Relaxed point defects in MgGeO3 (Pbca)

Each is one defect in a periodic cell, named by the atoms that it adds and removes. Nearby atoms may have rearranged, and its site needn't be the most stable one. Unless it was free, the lattice is the bulk crystal's, which may come from another functional.

Sc in place of one Mg atom (Ge32Mg31O96Sc, charge +1), loosely relaxed in HSE06:
160
Lattice="-5.3437 0 8.9467 5.3437 0 8.9467 0 18.8519 0" pbc="T T T"
Sc 0.809 2.315 1.385
O 0.092 12.799 1.431
Ge 0.21 14.535 1.383
O 0.697 17.832 1.574
O 0.862 5.761 1.838
O -0.869 15.234 2.61
O -0.693 8.356 2.888
O 1.699 1.214 3.018
O -0.096 3.373 3.032
Ge 1.033 8.899 3.042
O 0.97 10.647 3.016
Ge -0.211 5.13 3.101
Mg -0.818 11.748 3.062
Ge 1.643 18.292 3.051
O 2.482 3.511 4.314
O 0.171 12.95 4.322
Mg -1.811 7.146 4.385
O 1.779 8.098 4.367
Mg -0.859 16.522 4.387
O 0.879 17.54 4.384
O -0.893 1.328 4.558
Mg 0.857 2.293 4.617
O -0.167 5.896 4.635
O -1.779 10.744 4.57
Mg 1.816 11.729 4.562
O -2.506 15.33 4.612
Ge 2.449 4.333 5.833
Ge -1.634 0.517 5.883
Ge -2.874 4.332 5.856
O -2.76 6.065 5.907
O 2.584 6.063 5.899
Mg 0.823 7.129 5.887
O -0.965 8.213 5.927
Ge -1.027 9.968 5.904
Ge 0.212 13.737 5.853
O 0.089 15.476 5.904
Mg -3.489 16.508 5.878
Mg 1.852 16.51 5.889
O -1.704 17.625 5.92
O -3.36 1.063 6.041
O 1.976 1.058 6.062
O 0.703 10.486 6.053
O 0.863 3.636 6.328
O -3.529 13.056 6.325
O 1.814 13.055 6.322
O -1.8 3.638 7.091
O 3.529 3.634 7.07
O -0.857 13.055 7.095
O -0.696 1.058 7.341
O -1.969 10.487 7.366
O 3.374 10.488 7.367
Ge -4.316 0.511 7.469
Ge 1.026 0.511 7.512
O -0.084 6.07 7.516
Mg -1.845 7.131 7.532
Mg 3.489 7.128 7.539
O -3.637 8.214 7.491
O 1.707 8.213 7.492
Ge -3.699 9.969 7.514
Ge 1.644 9.968 7.515
O -2.581 15.479 7.513
O 2.761 15.474 7.516
Mg -0.822 16.517 7.536
O -4.371 17.624 7.489
O 0.965 17.619 7.49
Ge -0.204 4.338 7.566
Ge -2.458 13.738 7.565
Ge 2.883 13.735 7.566
O -3.56 1.334 8.803
O 1.755 1.318 8.842
Mg -1.757 2.291 8.807
Mg 3.467 2.307 8.804
O -2.835 5.911 8.789
O 2.504 5.897 8.792
O -4.45 10.744 8.85
O 0.892 10.744 8.849
O -5.174 15.343 8.808
O 0.159 15.335 8.807
Mg -0.856 11.729 8.857
Mg 4.488 11.728 8.858
Mg 0.867 7.145 9.04
Mg -4.478 7.154 9.036
Mg -3.521 16.527 9.032
Mg 1.809 16.526 9.035
O 3.551 17.533 9.033
O -1.791 17.551 9.039
O -0.162 3.528 9.088
O 5.167 3.51 9.054
O -0.892 8.1 9.055
O 4.451 8.101 9.053
O 2.842 12.947 9.096
O -2.501 12.953 9.097
Ge -2.852 5.148 10.324
Ge 2.459 5.111 10.322
Ge 0.206 14.531 10.33
O -0.989 1.228 10.396
O 4.356 1.21 10.374
Mg 0.814 2.324 10.359
O -2.756 3.387 10.354
O 2.593 3.369 10.367
Ge -1.639 8.899 10.381
Ge 3.704 8.898 10.381
O -1.705 10.647 10.403
O 3.643 10.646 10.404
Mg -3.489 11.75 10.356
Mg 1.853 11.747 10.357
O 0.09 12.795 10.379
Ge -1.033 18.321 10.373
Ge 4.293 18.287 10.377
O -3.365 8.353 10.535
O 1.978 8.361 10.531
O 0.693 17.804 10.528
O 0.864 5.791 10.806
O -3.54 15.237 10.808
O 1.804 15.226 10.8
O -1.8 5.786 11.587
O 3.534 5.786 11.567
O -0.866 15.227 11.564
O -0.695 8.361 11.837
O -1.973 17.805 11.84
O 3.363 17.806 11.843
O 1.694 1.224 11.965
Mg -1.822 2.316 12.035
Mg 3.451 2.328 12.025
O -0.086 3.373 11.995
Ge 1.032 8.899 11.987
O 0.969 10.648 11.963
Mg -0.818 11.749 12.01
O -2.581 12.798 11.987
O 2.764 12.796 11.985
Ge -2.464 14.534 12.037
Ge 2.879 14.531 12.032
Ge 1.627 18.32 11.993
Ge -0.191 5.113 12.059
O 2.498 3.532 13.277
Mg -1.802 7.149 13.333
O 1.778 8.102 13.314
O 0.171 12.949 13.271
Mg -0.852 16.529 13.33
O 0.886 17.541 13.33
O -0.888 1.324 13.532
Mg 0.861 2.306 13.517
O -1.78 10.744 13.518
Mg 1.816 11.729 13.508
O -0.169 5.894 13.592
O -2.507 15.34 13.559
Ge -1.643 0.517 14.848
Mg 0.825 7.131 14.831
Ge 0.213 13.737 14.801
O -0.965 8.213 14.879
Ge -1.028 9.968 14.852
O 0.09 15.477 14.851
O -1.704 17.624 14.874
O 0.702 10.488 15
O 0.876 3.624 15.286
O -0.857 13.057 16.044
O -0.692 1.061 16.304
Ge -0.228 4.34 16.465
O -0.091 6.066 16.469
Mg -0.821 16.508 16.478

Sc in place of one Mg atom (Ge32Mg31O96Sc, atomic moments summing to 0.7 μB), relaxed in HSE06:
160
Lattice="-5.3437 0 8.9467 5.3437 0 8.9467 0 18.8519 0" pbc="T T T"
Sc 0.814 2.246 1.412
O 0.09 12.797 1.427
Ge 0.208 14.538 1.37
O 0.589 17.812 1.442
O 0.859 5.772 1.842
O -0.863 15.223 2.609
O -0.696 8.363 2.889
Ge 1.746 18.185 2.948
O 1.699 1.197 3.006
O -0.103 3.364 3.032
Ge 1.03 8.901 3.043
O 0.968 10.649 3.018
Ge -0.216 5.113 3.093
Mg -0.818 11.757 3.061
O 2.483 3.514 4.303
O 0.165 12.943 4.33
Mg -1.816 7.138 4.382
O 1.775 8.101 4.369
Mg -0.839 16.57 4.366
O 0.882 17.584 4.361
O -0.917 1.351 4.568
Mg 0.876 2.231 4.589
O -0.173 5.903 4.62
O -1.781 10.741 4.569
Mg 1.815 11.739 4.564
O -2.479 15.319 4.623
Ge 2.451 4.318 5.827
Ge -1.64 0.522 5.888
Ge -2.876 4.331 5.858
O -2.764 6.068 5.906
O 2.579 6.055 5.896
Mg 0.818 7.113 5.884
O -0.969 8.21 5.925
Ge -1.03 9.964 5.903
Ge 0.207 13.751 5.853
O 0.089 15.485 5.9
Mg -3.468 16.508 5.889
Mg 1.84 16.552 5.852
O -1.698 17.629 5.933
O -3.366 1.071 6.043
O 1.978 1.061 6.073
O 0.7 10.481 6.052
O 0.86 3.635 6.318
O 1.804 13.047 6.32
O -3.532 13.054 6.338
O -1.802 3.643 7.09
O 3.526 3.644 7.083
O -0.864 13.056 7.091
O -0.7 1.065 7.343
O -1.972 10.482 7.365
O 3.371 10.48 7.366
Ge -4.32 0.509 7.47
Ge 1.021 0.513 7.517
O -0.09 6.07 7.51
Mg -1.852 7.119 7.532
Mg 3.483 7.112 7.537
O -3.642 8.212 7.492
O 1.703 8.208 7.489
Ge -3.703 9.966 7.515
Ge 1.641 9.962 7.513
O -2.584 15.489 7.533
O 2.75 15.472 7.506
O -4.365 17.621 7.467
O 0.943 17.622 7.476
Ge -0.202 4.332 7.559
Ge 2.877 13.74 7.557
Ge -2.458 13.753 7.572
Mg -0.829 16.534 7.554
O -3.555 1.336 8.794
O 1.745 1.346 8.833
Mg -1.75 2.272 8.814
Mg 3.467 2.312 8.812
O -2.842 5.916 8.797
O 2.495 5.91 8.804
O 0.89 10.736 8.848
O -5.183 15.327 8.788
O 0.158 15.313 8.799
O -4.452 10.743 8.85
Mg -0.856 11.731 8.854
Mg 4.487 11.736 8.855
Mg -4.485 7.142 9.038
Mg 0.857 7.138 9.038
Mg 1.782 16.54 9.021
O 3.467 17.567 8.973
O -0.165 3.547 9.092
O 5.17 3.508 9.071
O -0.898 8.104 9.052
O 4.447 8.102 9.05
O -2.498 12.94 9.091
O 2.836 12.935 9.082
Mg -3.546 16.588 9.065
O -1.759 17.531 9.104
O -2.764 3.376 10.349
Ge -2.867 5.127 10.324
Ge 2.451 5.114 10.332
Ge 0.209 14.522 10.328
Ge 4.239 18.296 10.325
O -0.964 1.233 10.376
O 4.305 1.23 10.375
Mg 0.806 2.317 10.36
O 2.577 3.378 10.371
Ge -1.644 8.898 10.38
Ge 3.702 8.898 10.379
O -1.707 10.646 10.403
O 3.642 10.646 10.401
Mg -3.49 11.759 10.359
Mg 1.854 11.75 10.356
O 0.093 12.783 10.376
Ge -0.985 18.311 10.44
O -3.371 8.36 10.533
O 1.974 8.366 10.53
O 0.773 17.822 10.482
O 0.859 5.805 10.814
O -3.533 15.215 10.791
O 1.809 15.21 10.797
O -1.81 5.792 11.575
O 3.535 5.799 11.565
O -0.853 15.198 11.573
O -0.699 8.364 11.837
O 3.361 17.804 11.826
O 1.683 1.226 11.976
Mg -1.828 2.27 12.031
Mg 3.441 2.319 12.023
O -0.094 3.371 11.99
Ge 1.029 8.897 11.986
O 0.969 10.645 11.965
Mg -0.819 11.756 12.011
O -2.582 12.799 11.993
O 2.764 12.795 11.986
Ge -2.461 14.541 12.039
Ge 2.887 14.535 12.037
Ge 1.635 18.316 11.99
Ge -0.208 5.104 12.05
O -1.608 17.909 12.055
O 2.487 3.553 13.268
Mg -1.813 7.136 13.33
O 1.773 8.102 13.315
O 0.174 12.934 13.285
Mg -0.812 16.553 13.344
O 0.953 17.525 13.351
Mg 0.863 2.306 13.521
O -1.783 10.74 13.517
Mg 1.819 11.735 13.509
O -0.888 1.389 13.588
O -0.177 5.9 13.579
O -2.5 15.343 13.561
Mg 0.817 7.117 14.831
Ge 0.213 13.739 14.808
Ge -1.644 0.516 14.856
O -0.97 8.208 14.876
Ge -1.031 9.962 14.85
O 0.1 15.474 14.854
O -1.696 17.625 14.901
O 0.699 10.483 15.001
O 0.873 3.635 15.286
O -0.867 13.045 16.036
O -0.695 1.057 16.323
Ge -0.222 4.33 16.485
O -0.095 6.062 16.471
Mg -0.836 16.526 16.487

Li in place of one Mg atom (Ge32LiMg31O96, atomic moments summing to 0.9 μB), loosely relaxed in r2SCAN:
160
Lattice="-5.3437 0 8.9467 5.3437 0 8.9467 0 18.8519 0" pbc="T T T"
Mg 0.83 2.318 1.43
O 0.083 12.788 1.428
Ge 0.201 14.531 1.374
O 0.697 17.776 1.578
O 0.843 5.819 1.844
O -0.861 15.227 2.626
O -0.713 8.367 2.899
O 1.73 1.231 2.961
O -0.095 3.371 2.979
Ge 1.022 8.895 3.042
O 0.962 10.654 3.017
Ge 1.642 18.347 3.038
Ge -0.219 5.1 3.092
Mg -0.825 11.748 3.058
O 0.164 12.951 4.316
Mg -1.815 7.126 4.375
O 1.773 8.105 4.378
Mg -0.866 16.552 4.374
O 0.883 17.545 4.373
O -0.91 1.267 4.514
Li 0.839 2.275 4.48
O -0.171 5.901 4.626
O -1.785 10.75 4.567
Mg 1.807 11.728 4.565
O -2.517 15.337 4.619
Ge 0.208 13.751 5.85
Ge -1.643 0.529 5.894
Ge -2.861 4.319 5.868
Ge 2.431 4.308 5.865
O -2.762 6.062 5.894
O 2.57 6.057 5.908
Mg 0.813 7.102 5.889
O -0.973 8.202 5.926
Ge -1.032 9.96 5.902
O 0.083 15.495 5.899
Mg -3.499 16.534 5.886
Mg 1.845 16.547 5.891
O -1.71 17.622 5.925
O -3.377 1.064 6.043
O 0.702 10.491 6.045
O 2 1.061 6.058
O -3.528 13.05 6.317
O 1.816 13.055 6.313
O 0.865 3.617 6.359
O -1.813 3.639 7.131
O 3.538 3.611 7.083
O -0.856 13.054 7.1
O -0.706 1.07 7.354
O -1.971 10.491 7.371
O 3.373 10.491 7.372
Ge -4.304 0.531 7.517
Ge 1.035 0.552 7.492
O -0.098 6.075 7.525
Mg -1.857 7.111 7.534
Mg 3.483 7.1 7.53
O -3.646 8.202 7.485
O 1.7 8.202 7.491
Ge -3.705 9.96 7.512
Ge 1.639 9.959 7.515
O -2.589 15.491 7.513
O 2.752 15.492 7.508
Mg -0.826 16.543 7.528
O -4.375 17.624 7.491
O 0.959 17.639 7.485
Ge -0.193 4.329 7.583
Ge -2.462 13.748 7.566
Ge 2.879 13.749 7.565
Mg 3.531 2.301 8.841
O -2.853 5.917 8.788
O 2.498 5.905 8.796
O -4.458 10.749 8.848
O 0.887 10.751 8.849
O -5.188 15.332 8.788
O 0.156 15.34 8.791
O -3.55 1.322 8.85
O 1.776 1.323 8.851
Mg -1.805 2.31 8.853
Mg -0.864 11.728 8.852
Mg 4.479 11.727 8.851
Mg -4.495 7.129 9.035
Mg 0.853 7.129 9.042
O -0.896 8.113 9.043
O 4.444 8.106 9.039
Mg -3.538 16.551 9.042
Mg 1.801 16.562 9.031
O -1.791 17.537 9.039
O 3.556 17.531 9.032
O -0.162 3.528 9.119
O 5.195 3.505 9.073
O -2.507 12.949 9.099
O 2.836 12.952 9.1
Ge -2.899 5.117 10.32
Ge 2.451 5.111 10.331
Ge 0.204 14.535 10.322
O -0.959 1.227 10.395
O 4.376 1.22 10.382
Mg 0.826 2.319 10.363
O -2.755 3.377 10.373
O 2.588 3.367 10.377
Ge -1.65 8.899 10.379
Ge 3.693 8.896 10.375
O -1.709 10.657 10.402
O 3.634 10.654 10.399
Mg -3.497 11.747 10.358
Mg 1.847 11.748 10.358
O 0.084 12.792 10.375
Ge -1.036 18.322 10.377
Ge 4.314 18.316 10.369
O -3.385 8.371 10.518
O 1.958 8.366 10.518
O 0.698 17.787 10.518
O 0.843 5.805 10.792
O -3.533 15.224 10.78
O 1.81 15.232 10.787
O -1.829 5.81 11.572
O 3.509 5.804 11.589
O -0.861 15.227 11.575
O -0.713 8.369 11.849
O -1.969 17.785 11.847
O 3.371 17.782 11.836
O 1.707 1.228 11.958
Mg -1.865 2.304 11.993
Mg 3.525 2.312 11.982
O -0.073 3.362 11.992
Ge -0.227 5.104 12.039
Ge 1.022 8.896 11.989
O 0.963 10.654 11.962
Mg -0.825 11.748 12.006
O -2.588 12.791 11.989
O 2.755 12.79 11.986
Ge -2.47 14.534 12.03
Ge 2.875 14.533 12.034
Ge 1.641 18.323 11.98
O -2.752 3.569 13.245
O 2.562 3.479 13.295
Mg -1.824 7.118 13.334
O 1.778 8.11 13.324
O 0.165 12.949 13.264
Mg -0.865 16.553 13.318
O 0.884 17.544 13.323
O -0.89 1.33 13.518
Mg 0.873 2.3 13.511
O -1.787 10.75 13.514
Mg 1.808 11.727 13.51
O -0.174 5.909 13.568
O -2.528 15.347 13.559
Mg 0.815 7.106 14.827
Ge -1.035 9.958 14.848
Ge 0.209 13.744 14.798
O 0.081 15.488 14.843
Ge -1.64 0.526 14.86
O -0.975 8.2 14.875
O -1.693 17.618 14.868
O 0.699 10.49 14.989
O 0.866 3.629 15.243
O -0.858 13.051 16.047
O -0.69 1.061 16.318
Ge -0.207 4.32 16.491
O -0.094 6.063 16.455
Mg -0.824 16.532 16.471

Li in place of one Mg atom (Ge32LiMg31O96, charge +1), loosely relaxed in r2SCAN:
160
Lattice="-5.3437 0 8.9467 5.3437 0 8.9467 0 18.8519 0" pbc="T T T"
O 0.099 12.794 1.434
Ge 0.189 14.539 1.379
O 0.671 17.784 1.547
O 0.953 5.801 1.789
O -0.874 15.241 2.625
O 1.677 1.208 2.939
O -0.66 8.328 2.899
Ge 1.067 8.916 3.041
O 0.979 10.664 3.022
Ge 1.622 18.304 3.014
Mg -0.804 11.769 3.064
Ge 0.022 5.309 3.186
O 0.707 3.609 3.576
O 2.126 3.758 4.098
O 0.19 12.956 4.32
Mg -1.787 7.183 4.431
O 1.829 8.122 4.372
Mg -0.88 16.541 4.379
O 0.86 17.552 4.366
O -0.99 1.299 4.475
Li 0.799 1.836 4.594
O -1.761 10.759 4.574
Mg 1.836 11.745 4.572
O -2.534 15.333 4.615
O -0.098 6.052 4.713
Ge -1.688 0.528 5.846
Ge -2.892 4.313 5.83
Ge 2.279 4.371 5.909
O -2.73 6.055 5.883
O 2.58 6.077 5.889
Mg 0.871 7.239 5.949
Ge -1.005 10.011 5.928
Ge 0.219 13.752 5.856
O 0.069 15.493 5.9
Mg 1.823 16.536 5.877
O -1.736 17.624 5.91
O -3.434 1.047 5.987
O -0.945 8.249 5.963
O 1.934 1.059 6.064
O 0.744 10.486 6.059
O -3.528 13.034 6.327
O 1.821 13.05 6.332
O 0.814 3.601 6.46
O 3.529 3.585 6.896
O -1.841 3.636 7.101
O -0.852 13.038 7.091
O -0.756 1.069 7.322
O -1.95 10.503 7.4
O 3.413 10.486 7.391
Ge -4.346 0.499 7.457
Ge 0.973 0.534 7.501
O -0.047 6.102 7.545
Mg -1.807 7.158 7.534
O -3.61 8.205 7.489
O 1.758 8.214 7.536
Ge -3.684 9.968 7.522
Ge 1.678 9.981 7.54
O -2.605 15.48 7.5
O 2.741 15.496 7.514
Mg -0.85 16.528 7.52
Mg 4.495 16.531 7.524
O -4.406 17.602 7.466
O 0.931 17.629 7.486
Ge -0.279 4.374 7.633
Mg 3.54 7.124 7.554
Ge -2.455 13.74 7.563
Ge 2.89 13.753 7.574
O -2.78 5.899 8.739
O -3.572 1.3 8.771
O 1.703 1.35 8.84
Mg 3.485 2.239 8.833
Mg -1.828 2.262 8.789
O 2.585 5.858 8.809
O -5.218 15.334 8.791
O 0.137 15.329 8.785
O -4.441 10.741 8.863
O 0.907 10.749 8.872
Mg -0.841 11.745 8.869
Mg 4.505 11.743 8.858
Mg -4.435 7.131 9.021
Mg -3.56 16.528 9.015
Mg 1.786 16.549 9.021
O -1.826 17.528 9.018
O 3.525 17.582 9.023
O 5.08 3.502 9.075
Mg 0.92 7.126 9.085
O -0.843 8.101 9.069
O 4.495 8.09 9.062
O -2.486 12.959 9.107
O 2.857 12.957 9.11
O -0.27 3.595 9.179
Mg -4.492 2.22 10.248
O -2.801 3.338 10.324
Ge -2.773 5.083 10.254
Ge 2.567 5.053 10.344
Ge 0.191 14.539 10.322
O -1.007 1.208 10.357
O 4.363 1.25 10.435
Mg 0.749 2.319 10.351
O 2.576 3.307 10.398
Ge -1.608 8.908 10.387
Ge 3.742 8.903 10.385
O -1.686 10.66 10.413
O 3.664 10.654 10.411
Mg -3.477 11.762 10.362
Mg 1.868 11.765 10.37
O 0.101 12.795 10.384
Ge -1.064 18.295 10.354
Ge 4.288 18.321 10.38
O 2.016 8.347 10.54
O -3.342 8.363 10.523
O 0.668 17.768 10.491
O 0.988 5.785 10.849
O -3.546 15.236 10.78
O 1.799 15.24 10.783
O -1.748 5.788 11.527
O 3.679 5.626 11.635
O -0.875 15.231 11.573
O -1.982 17.788 11.84
O 3.331 17.802 11.836
O 1.571 1.195 11.949
Mg -1.922 2.255 11.915
O -0.669 8.359 11.853
Mg 3.308 2.176 12.006
O -0.177 3.359 12.009
Ge -0.148 5.108 12.041
Ge 1.061 8.906 11.995
O 0.99 10.657 11.965
Mg -0.806 11.759 12.011
O -2.574 12.79 11.987
O 2.771 12.793 11.986
Ge -2.484 14.535 12.03
Ge 2.863 14.538 12.029
Ge 1.584 18.282 11.97
O 2.472 3.504 13.24
Mg -1.763 7.152 13.316
O 1.804 8.108 13.331
O 0.184 12.948 13.266
Mg -0.889 16.523 13.326
O 0.839 17.528 13.324
O -1.03 1.423 13.528
Mg 0.779 2.293 13.522
O -1.765 10.745 13.52
Mg 1.83 11.742 13.514
O -0.149 5.904 13.576
O -2.545 15.333 13.563
Ge -1.7 0.526 14.848
Mg 0.848 7.111 14.834
Ge 0.214 13.739 14.803
O 0.062 15.479 14.847
Mg 1.824 16.516 14.82
O -0.947 8.199 14.887
Ge -1.007 9.963 14.855
O -1.725 17.624 14.858
O 0.729 10.48 14.991
O 0.855 3.609 15.262
O -0.855 13.043 16.048
O -0.733 1.054 16.305
Ge -0.252 4.306 16.468
O -0.072 6.044 16.459

Li in place of one Mg atom (Ge64LiMg63O192, charge -1), relaxed in r2SCAN:
320
Lattice="-10.6874 0 8.9467 10.6874 0 8.9467 0 18.8519 0" pbc="T T T"
O -0.157 3.52 0.142
O -0.969 1.219 1.432
Mg 0.826 2.325 1.44
Ge -1.643 8.892 1.43
O 0.092 12.788 1.429
Ge 0.216 14.533 1.377
Ge -1.022 18.317 1.425
O -1.702 10.652 1.453
O 0.703 17.777 1.573
O 1.825 15.221 1.839
O 0.861 5.831 1.859
O -1.809 5.82 2.624
O -0.848 15.224 2.629
O -0.709 8.374 2.903
O -1.974 17.767 2.88
O 3.379 17.777 2.9
O 1.735 1.227 2.957
O -0.111 3.37 2.974
Ge 1.028 8.892 3.043
O 0.971 10.653 3.018
O -2.58 12.788 3.038
O 2.764 12.789 3.04
Ge 1.641 18.347 3.046
Mg -1.821 2.317 3.065
Mg 3.457 2.325 3.084
Ge -0.203 5.09 3.098
Mg -0.816 11.746 3.059
Ge -2.455 14.533 3.092
Ge 2.886 14.534 3.095
O 2.557 3.648 4.234
O -2.837 3.529 4.312
O 0.171 12.948 4.319
Mg -1.81 7.113 4.378
Mg 3.516 7.092 4.392
O -3.56 8.106 4.377
O 1.78 8.107 4.381
Mg -0.856 16.566 4.38
Mg 4.487 16.558 4.377
O -4.449 17.53 4.368
O 0.905 17.508 4.362
O -0.913 1.258 4.496
Li 0.828 2.298 4.464
O 4.466 1.314 4.567
Mg -4.471 2.301 4.559
O -5.511 5.907 4.625
O -0.174 5.906 4.627
O 5.178 5.908 4.615
O -1.779 10.751 4.57
O 3.565 10.752 4.569
Mg -3.527 11.731 4.564
Mg 1.815 11.729 4.565
O -2.499 15.325 4.628
O 2.852 15.317 4.636
Ge 2.436 4.297 5.814
Ge -6.98 0.538 5.904
Ge -1.63 0.537 5.867
Ge 3.707 0.53 5.904
Ge -2.865 4.315 5.851
O -2.761 6.063 5.904
O 2.577 6.054 5.92
Mg -4.52 7.098 5.887
Mg 0.822 7.086 5.89
Mg 6.16 7.098 5.88
O -6.31 8.2 5.928
O -0.968 8.199 5.928
O 4.376 8.197 5.927
Ge -6.369 9.957 5.901
Ge -1.026 9.955 5.902
Ge 4.315 9.953 5.901
Ge 5.557 13.745 5.85
Ge -5.128 13.75 5.853
Ge 0.216 13.751 5.851
O -5.25 15.493 5.903
O 0.095 15.491 5.904
O 5.442 15.487 5.901
Mg -3.484 16.542 5.882
Mg 1.86 16.548 5.881
O -7.042 17.63 5.925
O -1.708 17.622 5.931
O 3.661 17.617 5.928
O -3.38 1.061 6.038
O -4.634 10.487 6.043
O 0.708 10.489 6.044
O 6.051 10.486 6.042
O 2.001 1.055 6.051
O -4.48 3.626 6.311
O 6.201 3.62 6.312
O -3.523 13.048 6.319
O 1.819 13.046 6.32
O 7.163 13.044 6.316
O 0.87 3.614 6.352
O -7.152 3.622 7.095
O -1.814 3.639 7.117
O 3.523 3.614 7.076
O -6.195 13.05 7.099
O -0.851 13.048 7.098
O 4.492 13.048 7.1
O -6.044 1.062 7.374
O -0.711 1.059 7.359
O 4.652 1.055 7.377
O -7.307 10.489 7.371
O -1.963 10.488 7.373
O 3.38 10.488 7.372
O 8.722 10.487 7.372
Ge -4.304 0.535 7.508
Ge 6.38 0.533 7.509
Ge 1.033 0.555 7.484
Ge 5.114 4.313 7.549
O -5.434 6.064 7.512
O -0.094 6.07 7.526
O 5.256 6.059 7.507
Mg -7.198 7.1 7.538
Mg -1.852 7.096 7.534
Mg 3.487 7.089 7.524
Mg 8.835 7.1 7.531
O -3.64 8.199 7.493
O 1.704 8.202 7.494
O 7.048 8.197 7.489
Ge -3.697 9.956 7.514
Ge 1.645 9.957 7.515
Ge 6.987 9.954 7.513
O -7.922 15.493 7.513
O -2.579 15.49 7.514
O 2.766 15.492 7.513
O 8.111 15.486 7.509
Mg -6.159 16.542 7.535
Mg 4.532 16.538 7.527
Mg -0.816 16.551 7.524
O -4.374 17.626 7.489
O 0.969 17.638 7.484
O 6.325 17.624 7.486
Ge -5.544 4.318 7.56
Ge -0.188 4.319 7.569
Ge -2.455 13.749 7.565
Ge 8.23 13.744 7.562
Ge -7.8 13.75 7.566
Ge 2.887 13.75 7.564
O -8.902 1.33 8.843
O -3.556 1.319 8.85
O 1.773 1.318 8.849
O 7.133 1.324 8.843
Mg -1.806 2.306 8.84
Mg 3.52 2.302 8.835
O -8.193 5.906 8.788
O -2.845 5.91 8.798
O 2.507 5.91 8.802
O 7.854 5.906 8.793
O 6.237 10.749 8.847
O -9.794 10.752 8.847
O -4.448 10.751 8.847
O 0.894 10.752 8.849
Mg 4.488 11.729 8.85
O -5.172 15.327 8.787
O 0.171 15.335 8.785
O 5.519 15.327 8.785
Mg -7.153 2.309 8.861
Mg 8.882 2.306 8.857
Mg -6.199 11.728 8.853
Mg -0.855 11.729 8.851
Mg 9.831 11.728 8.853
Mg -9.831 7.118 9.042
Mg -4.489 7.117 9.043
Mg 0.857 7.118 9.037
Mg 6.201 7.108 9.034
O -6.233 8.11 9.041
O -0.891 8.11 9.043
O 4.454 8.101 9.037
O 9.798 8.11 9.037
Mg -8.874 16.561 9.045
Mg -3.531 16.556 9.035
Mg 1.811 16.569 9.025
Mg 7.164 16.555 9.036
O -7.121 17.531 9.044
O -1.781 17.526 9.045
O 3.571 17.524 9.042
O 8.913 17.524 9.034
O -5.498 3.522 9.093
O -0.175 3.537 9.117
O 5.167 3.525 9.09
O -7.843 12.948 9.098
O -2.499 12.949 9.099
O 8.186 12.946 9.096
O 2.846 12.951 9.099
Mg 0.82 2.321 10.348
Mg 6.165 2.326 10.347
Ge -8.234 5.114 10.331
Ge -2.887 5.102 10.327
Ge 2.463 5.106 10.33
Ge 7.818 5.109 10.331
Ge -5.13 14.534 10.324
Ge 0.215 14.538 10.319
Ge 5.56 14.534 10.321
O -6.303 1.229 10.399
O -0.967 1.228 10.399
O 4.375 1.23 10.394
Mg -4.524 2.317 10.358
O -8.095 3.376 10.358
O -2.759 3.36 10.378
O 2.584 3.363 10.378
O 7.922 3.366 10.371
Ge -6.985 8.893 10.381
Ge -1.645 8.895 10.379
Ge 3.703 8.892 10.372
O -7.044 10.654 10.4
O -1.7 10.655 10.401
O 3.643 10.652 10.399
Mg -8.831 11.747 10.36
Mg -3.488 11.748 10.357
Mg 1.857 11.75 10.356
Mg 7.199 11.746 10.358
O -5.25 12.789 10.376
O 0.094 12.793 10.375
O 5.436 12.789 10.376
Ge -6.378 18.326 10.385
Ge -1.025 18.323 10.373
Ge 4.322 18.325 10.372
O -8.723 8.377 10.514
O -3.379 8.368 10.52
O 1.967 8.368 10.516
O 7.308 8.369 10.513
O -4.638 17.789 10.517
O 0.708 17.788 10.519
O 6.053 17.79 10.512
O -4.487 5.803 10.797
O 0.86 5.812 10.801
O 6.205 5.807 10.792
O -3.522 15.228 10.787
O 1.823 15.233 10.785
O 7.167 15.225 10.786
O -7.14 5.849 11.533
O -1.816 5.806 11.572
O 3.531 5.806 11.575
O -6.193 15.225 11.575
O -0.848 15.229 11.573
O 4.494 15.229 11.571
O 4.637 8.368 11.847
O -1.961 17.789 11.844
O 3.382 17.794 11.844
O 7.043 1.23 11.948
O -6.05 8.377 11.855
O -0.705 8.369 11.85
O -3.632 1.224 11.962
O 1.707 1.229 11.96
Mg -1.85 2.32 12.001
Mg 3.497 2.322 12
O -5.428 3.358 11.976
O -0.086 3.363 11.988
O 5.257 3.365 11.984
Ge -5.572 5.098 12.034
Ge -0.212 5.105 12.038
Ge 5.139 5.107 12.037
Ge -4.316 8.895 11.991
Ge 1.031 8.895 11.987
Ge 6.374 8.893 11.987
O -4.371 10.655 11.963
O 0.972 10.654 11.963
O 6.314 10.652 11.963
Mg -6.161 11.747 12.004
Mg -0.815 11.749 12.003
Mg 4.528 11.748 12.004
O -2.578 12.79 11.985
O 2.765 12.792 11.986
Ge -2.456 14.534 12.036
Ge 2.886 14.537 12.035
Ge -3.697 18.319 11.983
Ge 1.648 18.323 11.984
Ge 6.994 18.326 11.982
O -2.833 3.521 13.263
O 2.509 3.525 13.259
Mg -1.814 7.119 13.326
Mg 3.532 7.119 13.326
O -3.557 8.112 13.328
O 1.784 8.107 13.323
O -5.17 12.946 13.263
O 0.174 12.95 13.263
O 5.516 12.949 13.266
Mg -0.853 16.553 13.323
Mg 4.491 16.558 13.323
O -4.442 17.522 13.318
O 0.898 17.529 13.319
O -0.883 1.318 13.507
O 4.457 1.325 13.511
Mg -4.489 2.305 13.504
Mg 0.864 2.304 13.508
O 3.566 10.749 13.513
O -1.776 10.752 13.514
Mg -3.527 11.729 13.51
Mg 1.817 11.731 13.51
O -0.167 5.906 13.571
O -2.494 15.325 13.574
O 2.845 15.332 13.571
Ge -1.637 0.531 14.844
Ge -2.883 4.317 14.798
Ge 2.469 4.319 14.795
O -2.76 6.062 14.848
O 2.584 6.064 14.849
Mg 0.821 7.102 14.832
Ge -1.026 9.958 14.849
Ge 0.216 13.748 14.798
O 0.096 15.49 14.849
Mg -3.484 16.533 14.829
Mg 1.859 16.539 14.832
O -0.966 8.201 14.872
O -1.696 17.624 14.87
O -3.37 1.058 14.982
O 1.97 1.061 14.984
O 0.709 10.489 14.989
O 0.859 3.626 15.252
O 1.823 13.05 15.263
O -1.812 3.622 16.042
O -0.851 13.045 16.043
O -0.701 1.063 16.311
O 1.704 8.202 16.436
O 0.973 17.629 16.433
Ge 1.033 0.537 16.46
Ge -0.205 4.319 16.506
O -0.089 6.064 16.454
Ge 1.646 9.959 16.461
Mg -0.813 16.535 16.479
O 0.176 15.323 17.732
